Relaxed structures from a DFT study of interstitial H near the interface of amorphous Al2O3 on amorphous In3GaZn2O8

They can include metastable forms and reference structures, such as a clean host or a free molecule. Learned potentials proposed many of the starting structures, and made any amorphous part.

A periodic cell (Al52Ga10HIn30O158Zn20, charge +1), relaxed in r2SCAN:
271
Lattice="11 0 0 0 11 0 0 0 26.1985" pbc="T T T"
O 0.356 10.128 0.207
In 8.287 3.51 0.308
O 7.527 9.459 0.262
In 2.528 3.748 0.597
O 5.558 7.126 0.624
Zn 6.879 0.209 0.83
Zn 3.566 0.356 0.771
Ga 5.72 5.231 1.048
O 9.247 5.179 0.997
O 5.945 3.183 1.148
In 3.489 7.459 1.119
In 9.397 9.166 1.1
O 1.343 7.784 1.192
O 3.835 5.214 1.423
In 0.082 6.096 1.38
Zn 0.029 2.422 1.57
O 9.16 2.26 1.694
O 3.278 9.69 1.744
O 3.283 2.044 1.913
Zn 1.336 9.756 1.969
O 1.045 3.949 2.243
O 9.427 7.51 2.411
O 5.828 0.113 2.466
O 0.85 0.803 2.569
O 8.842 10.55 2.594
Zn 8.443 5.741 2.665
In 5.309 2.133 2.795
O 6.524 5.616 2.753
O 3.961 7.266 3.201
Zn 4.065 5.172 3.41
Ga 10.32 0.117 3.528
Ga 2.322 1.57 3.465
Zn 8.844 2.767 3.499
O 0.564 6.51 3.615
In 4.283 9.505 3.572
O 0.223 9.453 3.653
O 7.145 1.997 3.929
O 9.442 4.538 4.026
Ga 10.183 7.737 4.106
O 4.654 3.524 4.224
In 0.651 4.428 4.24
O 6.141 8.957 4.241
In 7.275 10.724 4.167
O 3.518 0.398 4.295
Zn 2.311 7.144 4.301
In 6.338 6.907 4.524
O 10.041 1.564 4.582
O 1.763 2.6 4.896
O 2.604 5.3 4.854
O 8.499 7.15 5.017
O 2.909 8.759 5.232
Zn 1.139 9.501 5.409
In 6.307 2.874 5.625
O 6.755 5.007 5.643
O 8.886 10.232 5.591
O 10.842 8.046 5.894
Zn 4.322 0.504 6.045
O 6.344 0.503 5.978
In 8.825 5.079 5.997
In 3.191 3.876 6.169
O 0.094 4.77 6.316
O 5.126 6.948 6.262
In 9.26 1.138 6.479
Zn 1.247 1.587 6.553
O 4.538 2.367 6.635
O 8.115 3.003 6.732
H 10.951 3.824 6.752
In 8.89 8.446 6.827
O 0.949 10.706 6.887
Zn 0.341 6.582 7.148
In 3.877 8.28 7.121
O 10.66 2.475 7.29
Zn 5.835 5.506 7.316
O 9.37 6.386 7.628
O 4.302 10.317 7.611
O 2.166 2.816 7.755
O 1.769 7.769 7.865
O 7.187 8.759 7.959
In 6.487 10.785 7.978
O 4.171 4.718 8.079
Ga 0.908 9.482 8.252
O 8.451 0.621 8.353
In 4.029 2.547 8.72
In 7.789 2.8 8.845
O 10.162 9.108 8.788
O 5.987 1.71 8.915
O 6.844 4.846 8.893
In 0.412 2.983 9.179
O 4.393 8.032 9.225
Zn 8.664 5.578 9.265
O 9.455 3.821 9.742
Zn 2.291 7.512 9.821
O 1.86 9.62 9.828
In 6.579 8.155 9.879
In 4.007 10.103 9.86
O 3.327 1.069 10.036
O 10.957 1.155 10.098
In 4.824 5.213 10.052
In 9.246 0.054 10.198
O 6.141 10.21 10.153
O 1.879 3.731 10.403
O 8.509 7.186 10.395
Ga 10.162 8.032 10.352
O 0.53 6.871 10.588
Zn 1.572 0.382 10.693
O 4.667 3.257 10.724
Zn 5.972 1.607 10.919
O 7.978 1.651 10.882
O 3.208 6.315 11.055
O 6.017 6.513 11.139
O 9.864 9.505 11.515
Ga 3.044 2.743 11.587
In 1.44 5.3 11.848
In 9.15 2.98 11.928
O 3.736 9.543 11.999
Zn 7.851 6.423 12.146
O 2.081 1.308 12.312
In 4.493 7.484 12.299
O 10.845 3.966 12.402
O 7.896 4.56 12.583
O 5.296 1.237 12.679
O 6.247 8.579 12.682
Zn 5.505 10.35 12.82
O 2.913 4.079 12.856
O 10.003 1.372 13.257
Ga 9.916 8.973 13.305
O 8.696 7.577 13.491
Ga 0.818 1.439 13.601
In 2.455 9.466 13.644
O 0.62 8.38 13.712
O 0.893 5.666 13.988
O 3.397 7.53 14.001
Al 10.945 4.223 14.131
Ga 5.883 2.058 14.195
O 5.669 3.9 14.253
Al 7.505 4.236 14.278
O 7.706 2.42 14.404
Zn 3.837 4.498 14.384
In 7.123 8.509 14.589
O 1.306 10.951 14.57
O 0.903 2.88 14.734
O 6.341 10.464 14.671
O 9.403 9.93 14.823
Al 0.738 7.09 14.93
O 9.413 4.517 14.961
In 9.126 1.079 15.202
O 7.26 5.722 15.345
O 3.052 9.391 15.714
O 10.194 7.255 15.842
O 5.236 1.583 15.917
O 4.036 5.775 15.91
Al 8.961 5.965 15.93
Al 3.627 7.642 15.854
O 5.606 7.693 15.945
O 1.903 6.887 16.206
Al 6.126 0.071 16.29
O 2.986 3.533 16.28
Al 9.755 8.959 16.311
Al 1.805 10.526 16.27
Al 5.756 5.865 16.397
Al 1.202 2.648 16.497
O 8.067 8.478 16.624
O 10.36 2.071 16.686
Al 2.354 5.2 16.695
O 7.809 0.411 16.787
O 2.029 1.147 16.879
Al 4.524 2.879 16.947
O 0.271 9.722 16.942
O 0.619 4.319 17.047
O 5.724 4.189 17.222
Al 9.76 3.577 17.432
O 5.48 9.859 17.397
O 8.87 5.155 17.502
Al 6.525 8.29 17.492
O 8.021 2.885 17.849
O 3.835 7.765 17.859
O 6.61 6.42 17.969
Al 7.253 4.465 18.116
O 2.571 10.264 18.217
Al 7.898 1.226 18.352
O 4.184 2.034 18.438
O 2.525 5.317 18.447
Al 4.071 9.417 18.351
Al 2.517 1.14 18.709
Al 0.814 9.628 18.682
O 1.403 2.583 18.814
Al 2.693 6.977 18.947
Al 1.092 4.385 19.094
O 6.452 0.611 19.183
O 10.167 3.504 19.224
O 1.306 8.007 19.168
O 6.811 8.57 19.248
O 10.133 9.104 19.291
O 9.307 0.89 19.378
O 0.015 5.757 19.491
O 0.769 0.218 19.572
Al 10.865 1.861 19.554
Al 7.197 6.839 19.692
Al 5.043 1.557 19.946
O 7.484 4.76 19.876
Al 10.648 7.453 19.933
Al 9.41 5.056 20.017
O 8.902 6.829 20.063
O 4.512 9.385 20.146
Al 6.361 10.012 20.304
Al 9.455 10.363 20.281
O 3.336 0.895 20.396
O 3.42 6.804 20.54
O 5.876 2.864 20.935
O 1.835 4.321 20.887
O 5.913 6.421 20.868
O 7.95 10.222 21.098
O 0.411 1.92 21.292
Al 6.097 4.67 21.3
Al 4.801 7.79 21.296
O 5.54 0.386 21.407
Al 0.925 0.205 21.476
Al 3.765 10.499 21.494
Al 2.932 5.513 21.627
O 0.138 7.444 21.646
O 2.054 9.844 21.563
O 9.766 4.675 21.721
O 10.388 10.413 21.758
O 6.145 8.795 21.972
Al 1.375 3.105 22.082
O 4.347 4.588 22.193
Al 6.421 1.725 22.257
Al 1.69 8.168 22.406
Al 0.133 5.776 22.567
O 3.613 8.29 22.593
O 8.112 2.173 22.686
Al 7.551 9.522 22.666
O 7.149 4.803 22.814
O 1.911 6.33 22.8
Al 8.713 3.905 22.914
O 2.767 2.402 22.974
O 0.684 4.076 23.318
O 3.948 10.906 23.319
O 0.984 0.433 23.453
Al 4.118 3.414 23.505
O 8.979 8.87 23.489
Al 10.445 9.989 23.45
O 7.022 10.998 23.64
O 5.559 2.383 23.68
Al 2.625 0.877 23.888
O 0.741 8.814 23.886
O 10.076 5.957 23.969
O 5.002 6.413 24.078
Al 8.348 1.248 24.233
Al 6.546 5.728 24.23
Al 4.111 7.867 24.216
Al 5.367 10.749 24.374
Al 9.277 7.382 24.482
O 9.785 0.29 24.578
O 9.283 3.477 24.558
O 7.563 7.073 24.848
O 5.355 9.051 24.832
Al 10.98 4.052 24.913
Al 0.479 0.692 25.346
O 3.983 3.395 25.285
O 2.799 8.038 25.366
O 2.306 0.726 25.573
Al 5.652 2.58 25.595
O 6.563 4.569 25.569
O 7.417 1.756 25.654
Al 1.014 8.453 25.651
O 5.15 0.743 25.835
O 0.377 2.437 25.811
Al 6.534 8.169 25.829
O 10.246 7.831 25.882
O 1.025 5.031 25.975

A periodic cell (Al52Ga10HIn30O158Zn20, charge -1), relaxed in r2SCAN:
271
Lattice="11 0 0 0 11 0 0 0 26.1985" pbc="T T T"
O 7.531 9.461 0.246
O 0.316 10.064 0.202
In 8.205 3.507 0.389
O 5.497 7.148 0.597
In 2.512 3.695 0.653
Zn 6.94 0.243 0.795
Zn 3.585 0.298 0.768
O 9.187 5.191 0.931
Ga 5.681 5.251 1.028
O 5.934 3.17 1.14
In 3.426 7.439 1.107
O 1.282 7.727 1.146
In 9.383 9.095 1.104
O 3.806 5.194 1.402
In 0.054 6.013 1.408
O 9.127 2.187 1.662
Zn 0.006 2.279 1.651
O 3.239 9.648 1.746
O 3.251 1.984 1.907
Zn 1.294 9.705 1.99
O 0.989 3.869 2.246
O 5.847 0.092 2.389
O 9.445 7.451 2.397
O 0.824 0.688 2.637
O 8.858 10.487 2.607
O 6.479 5.628 2.722
Zn 8.409 5.717 2.651
In 5.294 2.08 2.787
O 3.912 7.235 3.163
Zn 4.109 5.163 3.404
Ga 2.315 1.477 3.484
Zn 8.84 2.691 3.492
O 0.575 6.444 3.563
In 4.254 9.421 3.58
O 0.23 9.338 3.684
Ga 10.274 10.969 3.691
O 7.132 1.937 3.92
O 9.362 4.494 3.911
Ga 10.203 7.638 4.137
In 7.254 10.684 4.141
O 4.692 3.499 4.189
O 6.146 8.909 4.166
O 3.603 0.366 4.257
In 0.615 4.361 4.268
Zn 2.294 7.078 4.319
O 10.032 1.529 4.598
In 6.394 6.88 4.556
O 2.636 5.243 4.799
O 1.774 2.524 4.89
O 8.513 7.138 4.987
O 2.947 8.687 5.228
Zn 1.15 9.349 5.457
O 8.96 10.185 5.511
In 6.32 2.855 5.615
O 6.799 4.981 5.639
O 10.872 7.916 5.949
O 6.366 0.437 5.979
Zn 4.33 0.482 6.048
In 8.906 4.993 5.98
In 3.169 3.847 6.148
O 10.992 4.769 6.173
O 5.175 6.963 6.28
In 9.218 1.079 6.499
Zn 1.183 1.574 6.572
O 4.548 2.352 6.61
O 8.125 2.952 6.733
In 8.914 8.396 6.848
O 1.085 10.639 6.837
In 3.892 8.261 7.162
Zn 5.857 5.485 7.304
Zn 0.329 6.349 7.297
O 10.644 2.015 7.599
O 9.241 6.394 7.611
O 4.291 10.31 7.622
O 2.167 2.834 7.704
O 1.847 7.833 7.909
O 7.207 8.764 8.008
In 6.437 10.765 8.02
O 4.174 4.722 8.062
Ga 0.954 9.493 8.253
O 8.38 0.545 8.364
H 0.683 5.307 8.619
In 4.019 2.578 8.708
In 7.794 2.781 8.848
O 10.194 9.146 8.811
O 5.968 1.724 8.893
O 6.804 4.832 8.903
In 0.415 3.38 8.964
Zn 8.598 5.627 9.251
O 4.406 8.052 9.283
O 9.387 3.897 9.719
Zn 2.286 7.448 9.804
O 1.785 9.793 9.866
In 3.922 10.126 9.891
O 3.305 1.124 10.027
In 4.867 5.207 10.043
In 6.592 8.202 9.953
In 9.34 0.12 10.147
O 6.055 10.244 10.204
O 10.806 1.526 10.414
O 1.9 3.701 10.431
O 8.539 7.216 10.431
Ga 10.191 8.078 10.386
Zn 1.462 0.634 10.58
O 4.7 3.261 10.736
O 0.601 7.024 10.794
Zn 5.99 1.627 10.913
O 7.969 1.66 10.87
O 3.244 6.291 11.051
O 6.058 6.495 11.17
O 9.854 9.554 11.535
Ga 3.069 2.732 11.582
In 9.337 2.931 11.771
In 1.48 5.289 11.857
O 3.743 9.53 12.014
Zn 7.919 6.344 12.14
O 2.13 1.282 12.329
In 4.508 7.483 12.283
O 10.856 4.065 12.45
O 8.019 4.502 12.621
O 6.267 8.597 12.65
O 5.306 1.246 12.686
Zn 5.523 10.363 12.764
O 2.935 4.063 12.87
O 10.035 1.415 13.306
Ga 9.931 8.966 13.296
O 8.716 7.558 13.5
Ga 0.856 1.44 13.595
In 2.452 9.47 13.626
O 0.624 8.382 13.765
O 3.416 7.534 13.997
O 0.961 5.643 14.091
Ga 5.894 2.052 14.201
O 5.698 3.901 14.247
Al 10.973 4.223 14.179
Al 7.545 4.192 14.285
Zn 3.869 4.507 14.369
O 7.698 2.4 14.51
In 7.141 8.519 14.557
O 1.311 10.945 14.576
O 0.937 2.869 14.749
O 6.343 10.458 14.663
O 9.399 9.917 14.82
Al 0.757 7.092 14.971
O 9.476 4.465 15.116
In 9.16 1.073 15.206
O 7.294 5.686 15.36
O 3.071 9.393 15.715
Al 3.644 7.646 15.839
O 5.237 1.573 15.927
O 4.046 5.774 15.899
O 10.212 7.251 15.88
O 5.623 7.682 15.922
Al 8.969 5.976 15.977
O 1.931 6.915 16.248
Al 6.143 0.066 16.279
O 3.001 3.531 16.297
Al 9.76 8.959 16.307
Al 1.819 10.525 16.259
Al 5.769 5.853 16.377
Al 1.232 2.643 16.507
O 8.076 8.455 16.62
O 10.396 2.051 16.709
Al 2.369 5.203 16.682
O 7.828 0.387 16.788
O 2.063 1.14 16.879
O 0.279 9.728 16.935
Al 4.531 2.87 16.951
O 0.641 4.325 17.038
O 5.722 4.186 17.22
Al 9.77 3.6 17.344
O 5.489 9.854 17.385
Al 6.525 8.281 17.475
O 8.879 5.184 17.566
O 8.029 2.896 17.8
O 3.86 7.758 17.865
O 6.6 6.419 17.957
Al 7.249 4.461 18.109
O 2.578 10.263 18.224
Al 7.902 1.241 18.327
Al 4.077 9.415 18.334
O 2.534 5.314 18.443
O 4.194 2.042 18.452
Al 2.531 1.145 18.707
Al 0.819 9.636 18.671
O 1.42 2.588 18.799
Al 2.689 6.978 18.932
Al 1.08 4.389 19.06
O 6.453 0.63 19.158
O 10.183 3.512 19.158
O 1.307 8.017 19.16
O 6.798 8.568 19.236
O 10.128 9.114 19.269
O 9.302 0.904 19.363
O 0.017 5.779 19.436
Al 10.863 1.872 19.514
O 0.762 0.225 19.554
Al 7.18 6.835 19.682
O 7.465 4.76 19.865
Al 9.407 5.058 19.923
Al 10.634 7.46 19.902
Al 5.054 1.574 19.962
O 8.892 6.831 20.028
O 4.501 9.391 20.133
Al 6.348 10.024 20.274
Al 9.446 10.374 20.257
O 3.322 0.914 20.4
O 3.39 6.809 20.545
O 1.791 4.336 20.897
O 5.893 6.422 20.859
O 5.88 2.865 20.96
O 7.936 10.229 21.064
O 0.396 1.925 21.264
Al 6.1 4.666 21.306
Al 4.784 7.794 21.293
O 5.537 0.395 21.376
Al 0.913 0.213 21.461
O 2.041 9.846 21.539
Al 3.757 10.513 21.471
O 9.803 4.653 21.612
Al 2.899 5.52 21.633
O 0.109 7.454 21.62
O 10.373 10.421 21.736
O 6.122 8.81 21.966
Al 1.321 3.118 22.083
O 4.317 4.594 22.192
Al 6.465 1.706 22.297
Al 1.659 8.175 22.387
Al 0.063 5.774 22.516
O 3.578 8.286 22.584
Al 7.509 9.59 22.65
O 8.128 2.301 22.676
O 7.14 4.869 22.819
O 1.84 6.318 22.801
O 2.716 2.428 22.992
Al 8.783 4.112 22.963
O 0.587 4.057 23.34
O 3.941 10.927 23.282
O 0.979 0.437 23.424
Al 10.393 9.997 23.427
Al 4.091 3.42 23.505
O 8.922 8.9 23.467
O 6.981 0.09 23.559
O 5.535 2.404 23.674
O 9.753 5.895 23.749
Al 2.614 0.875 23.874
O 0.697 8.82 23.857
O 4.938 6.424 24.064
Al 8.505 1.514 24.248
Al 6.487 5.757 24.229
Al 4.082 7.896 24.214
Al 5.366 10.791 24.34
Al 9.177 7.379 24.422
O 9.787 0.322 24.556
O 9.299 3.35 24.587
O 7.483 7.109 24.844
O 5.328 9.089 24.814
Al 0.024 3.832 24.977
O 3.942 3.375 25.288
O 2.755 8.037 25.343
Al 0.495 0.592 25.35
O 2.314 0.603 25.548
O 7.405 1.781 25.629
Al 5.624 2.574 25.582
O 6.519 4.589 25.559
Al 0.961 8.411 25.625
O 5.135 0.754 25.812
O 10.203 7.774 25.79
Al 6.487 8.208 25.837
O 0.418 2.309 25.867
O 0.972 4.941 25.972

A periodic cell (Al52Ga10HIn30O158Zn20, charge -1), relaxed in r2SCAN:
271
Lattice="11 0 0 0 11 0 0 0 26.1985" pbc="T T T"
O 7.545 9.475 0.22
O 0.33 10.07 0.19
In 8.216 3.521 0.383
O 5.517 7.162 0.593
In 2.543 3.717 0.656
Zn 3.6 0.333 0.79
Zn 7.017 0.239 0.874
O 9.219 5.185 0.95
Ga 5.701 5.269 1.033
O 5.965 3.183 1.126
In 3.453 7.459 1.118
O 1.306 7.737 1.141
In 9.395 9.101 1.075
O 3.83 5.212 1.414
In 0.076 6.03 1.404
Zn 0.005 2.383 1.624
O 9.133 2.215 1.679
O 3.256 9.666 1.742
O 3.266 2.018 1.93
Zn 1.324 9.739 1.958
O 1.026 3.915 2.26
O 5.821 0.086 2.415
O 9.415 7.471 2.371
O 8.794 10.527 2.529
O 0.847 0.784 2.568
O 6.495 5.643 2.723
Zn 8.421 5.716 2.666
In 5.329 2.099 2.765
O 3.938 7.263 3.177
Zn 4.103 5.125 3.424
Ga 10.275 0.088 3.478
Ga 2.304 1.57 3.52
Zn 8.795 2.72 3.512
O 0.555 6.488 3.55
O 0.175 9.425 3.581
In 4.236 9.462 3.599
O 9.376 4.495 3.929
O 7.121 1.938 3.952
Ga 10.162 7.68 4.086
O 4.728 3.474 4.155
In 7.208 10.728 4.195
O 3.457 0.342 4.308
In 0.608 4.391 4.279
Zn 2.294 7.085 4.285
O 6.098 8.94 4.275
O 10.004 1.515 4.541
In 6.344 6.88 4.558
O 2.642 5.248 4.766
O 1.733 2.568 4.971
O 8.477 7.134 4.966
O 2.868 8.709 5.22
Zn 1.11 9.485 5.339
O 8.772 10.234 5.595
In 6.195 2.837 5.655
O 6.784 4.985 5.655
O 10.796 8.083 5.844
O 6.172 0.541 5.969
In 8.88 4.983 6.005
Zn 4.167 0.549 6.104
O 10.964 4.995 6.128
O 5.04 6.856 6.245
In 2.947 4.087 6.418
In 9.319 1.101 6.487
Zn 1.294 1.562 6.65
O 4.268 2.457 6.617
O 8.065 2.932 6.706
In 8.858 8.42 6.787
O 0.8 10.657 6.792
Zn 0.339 6.586 7.07
In 3.865 8.263 7.107
O 10.675 2.378 7.311
Zn 5.853 5.463 7.318
H 1.659 4.363 7.628
O 9.33 6.453 7.632
O 4.263 10.287 7.619
O 1.749 7.78 7.859
O 7.121 8.72 7.882
In 6.467 10.775 7.942
O 4.222 4.656 8.161
Ga 0.903 9.502 8.206
O 8.435 0.567 8.34
O 2.086 1.744 8.422
O 5.993 1.727 8.8
In 4.016 2.478 8.768
In 7.793 2.784 8.828
O 10.165 9.155 8.819
O 6.86 4.868 8.905
In 0.415 3.037 9.114
Zn 8.678 5.598 9.23
O 4.385 7.973 9.209
O 9.444 3.852 9.714
Zn 2.303 7.489 9.788
In 6.617 8.122 9.831
O 1.872 9.758 9.751
In 4.019 10.03 9.877
In 4.869 5.221 10.078
O 6.176 10.155 10.115
In 9.264 0.064 10.183
Zn 1.678 0.687 10.314
O 3.782 1.02 10.344
Ga 10.181 8.053 10.348
O 10.83 1.361 10.351
O 1.929 3.747 10.386
O 8.536 7.188 10.409
O 0.571 6.924 10.628
O 4.724 3.299 10.763
Zn 5.876 1.53 10.877
O 7.913 1.649 10.853
O 3.233 6.327 11.072
O 6.059 6.53 11.165
O 9.846 9.501 11.533
Ga 3.113 2.752 11.617
In 9.236 2.93 11.803
In 1.47 5.292 11.83
O 3.759 9.491 12.011
Zn 7.902 6.377 12.138
O 2.051 1.333 12.194
In 4.523 7.474 12.321
O 10.852 3.999 12.39
O 7.986 4.523 12.609
O 5.329 1.235 12.747
O 6.252 8.594 12.727
Zn 5.512 10.358 12.847
O 2.932 4.086 12.878
O 9.992 1.386 13.272
Ga 9.924 8.953 13.298
Ga 0.822 1.438 13.499
O 8.719 7.542 13.515
In 2.456 9.464 13.614
O 0.629 8.384 13.741
O 0.91 5.66 14.005
O 3.402 7.52 14.016
Al 10.956 4.218 14.117
Ga 5.919 2.063 14.232
O 5.707 3.911 14.27
Al 7.555 4.217 14.29
Zn 3.88 4.513 14.377
O 7.721 2.425 14.517
O 1.345 10.983 14.532
In 7.155 8.512 14.595
O 0.921 2.862 14.687
O 6.38 10.462 14.706
O 9.414 9.912 14.824
Al 0.763 7.084 14.94
O 9.466 4.498 15.042
In 9.158 1.065 15.2
O 7.296 5.706 15.366
O 3.057 9.394 15.71
O 4.055 5.773 15.918
O 10.227 7.256 15.869
Al 3.639 7.644 15.851
O 5.624 7.686 15.947
O 5.264 1.579 15.957
Al 8.986 5.978 15.955
O 1.923 6.883 16.223
Al 1.817 10.547 16.233
Al 6.164 0.072 16.315
O 3.01 3.525 16.271
Al 9.776 8.959 16.314
Al 1.227 2.642 16.436
Al 5.777 5.859 16.391
O 8.092 8.456 16.638
O 10.398 2.062 16.675
Al 2.379 5.191 16.69
O 7.854 0.388 16.808
O 2.048 1.154 16.881
O 0.292 9.742 16.928
Al 4.541 2.878 16.959
O 0.657 4.304 17.028
O 5.734 4.19 17.232
Al 9.787 3.586 17.372
O 5.498 9.853 17.405
O 8.898 5.172 17.538
Al 6.538 8.282 17.49
O 8.045 2.895 17.819
O 3.847 7.764 17.864
O 6.619 6.418 17.968
Al 7.269 4.466 18.11
O 2.591 10.28 18.227
Al 7.919 1.243 18.347
Al 4.08 9.418 18.345
O 2.546 5.309 18.448
O 4.197 2.052 18.459
Al 2.537 1.154 18.714
Al 0.836 9.645 18.667
O 1.435 2.588 18.85
Al 2.697 6.974 18.943
Al 1.101 4.381 19.077
O 6.463 0.632 19.162
O 10.197 3.51 19.173
O 1.319 8.021 19.153
O 6.815 8.566 19.247
O 10.143 9.116 19.265
O 9.321 0.91 19.378
O 0.034 5.775 19.431
Al 10.883 1.874 19.546
O 0.772 0.224 19.569
Al 7.2 6.833 19.691
O 7.49 4.763 19.867
Al 9.427 5.059 19.938
Al 10.654 7.461 19.898
Al 5.063 1.574 19.967
O 8.913 6.832 20.03
O 4.516 9.388 20.139
Al 6.364 10.023 20.283
Al 9.469 10.374 20.263
O 3.338 0.911 20.408
O 3.406 6.808 20.549
O 1.806 4.346 20.912
O 5.909 6.42 20.862
O 5.896 2.864 20.963
O 7.956 10.236 21.067
O 0.409 1.923 21.293
Al 6.115 4.665 21.311
Al 4.804 7.796 21.296
O 5.553 0.394 21.381
Al 0.935 0.211 21.473
O 2.06 9.845 21.545
Al 3.775 10.511 21.483
O 9.822 4.653 21.621
Al 2.92 5.524 21.647
O 0.137 7.448 21.614
O 10.394 10.417 21.743
O 6.147 8.811 21.964
Al 1.345 3.12 22.095
O 4.337 4.593 22.198
Al 6.482 1.703 22.301
Al 1.679 8.177 22.389
Al 0.089 5.774 22.522
O 3.6 8.294 22.583
O 8.145 2.3 22.678
Al 7.529 9.596 22.654
O 7.159 4.87 22.819
O 1.865 6.326 22.814
O 2.738 2.43 23.003
Al 8.795 4.104 22.963
O 0.613 4.067 23.342
O 3.963 10.931 23.295
O 1.002 0.43 23.437
Al 10.417 10.003 23.436
Al 4.114 3.421 23.513
O 8.945 8.907 23.468
O 7.001 0.097 23.563
O 5.558 2.404 23.68
O 9.783 5.9 23.756
Al 2.635 0.877 23.889
O 0.716 8.817 23.855
O 4.96 6.432 24.053
Al 6.51 5.767 24.226
Al 4.103 7.903 24.213
Al 8.514 1.508 24.253
Al 9.201 7.384 24.418
Al 5.388 10.799 24.361
O 9.805 0.329 24.559
O 9.31 3.361 24.586
O 7.505 7.12 24.836
O 5.347 9.093 24.807
Al 0.035 3.854 24.974
O 3.97 3.384 25.295
O 2.779 8.046 25.345
Al 0.51 0.609 25.357
O 2.328 0.629 25.565
O 7.427 1.776 25.642
Al 5.645 2.562 25.588
O 6.548 4.615 25.564
Al 0.987 8.412 25.621
O 5.15 0.761 25.829
O 10.228 7.773 25.787
Al 6.505 8.216 25.828
O 0.422 2.329 25.856
O 0.994 4.95 25.973
